Relaxed point defects in Y3Th5Co5Si9 (Amm2)

Each is one defect in a periodic cell, named by the atoms that it adds and removes. Nearby atoms may have rearranged, and its site needn't be the most stable one. Unless it was free, the lattice is the bulk crystal's, which may come from another functional.

One interstitial He atom (Co10HeSi18Th10Y6, net moment 0.4 μB), relaxed in r2SCAN with the lattice free:
45
Lattice="-8.079 0 0 12.1186 8.1133 -6.9551 0 -16.2268 0" pbc="T T T"
Th 10.147 -2.064 -6.939
Th 6.107 -2.005 -6.911
Th 6.107 1.899 -6.911
Th 10.147 1.959 -6.939
Co 4.035 -4.081 -5.821
Co 8.18 -4.081 -5.821
Co 4.035 3.976 -5.821
Co 8.18 3.976 -5.821
Co 3.809 -0.053 -5.712
Co 8.405 -0.053 -5.712
Si 4.084 -10.213 -4.729
Si 8.13 -10.213 -4.729
Si 4.084 -6.119 -4.729
Si 8.13 -6.119 -4.729
Si 0.035 -2.059 -4.626
Si 4.1 -2.059 -4.626
Si 0.035 1.953 -4.626
Si 4.1 1.953 -4.626
Th 6.107 -4.15 -3.571
Th 6.107 4.044 -3.571
Th -1.972 -8.166 -3.484
Th 2.068 -4.206 -3.527
Y -1.972 -0.053 -3.484
Th 2.068 4.1 -3.527
Th 2.068 -8.166 -3.434
Y 2.068 -0.053 -3.378
Co -0.033 -10.118 -2.427
Co 4.168 -10.118 -2.427
Co -0.033 -6.214 -2.427
Co 4.168 -6.214 -2.427
Si -3.993 -2.061 -2.222
Si 0.049 -2.061 -2.222
Si -3.993 1.955 -2.222
Si 0.049 1.955 -2.222
Si -4 -12.083 -1.182
Si 0.057 -12.083 -1.182
Si -4 -4.249 -1.182
Si 0.057 -4.249 -1.182
Si -4.022 -8.166 -1.125
Si 0.079 -8.166 -1.125
He -6.011 -0.053 -0.19
Y -1.972 -14.023 -0.001
Y -6.011 -13.893 0
Y -6.011 -2.439 0
Y -1.972 -2.309 -0.001
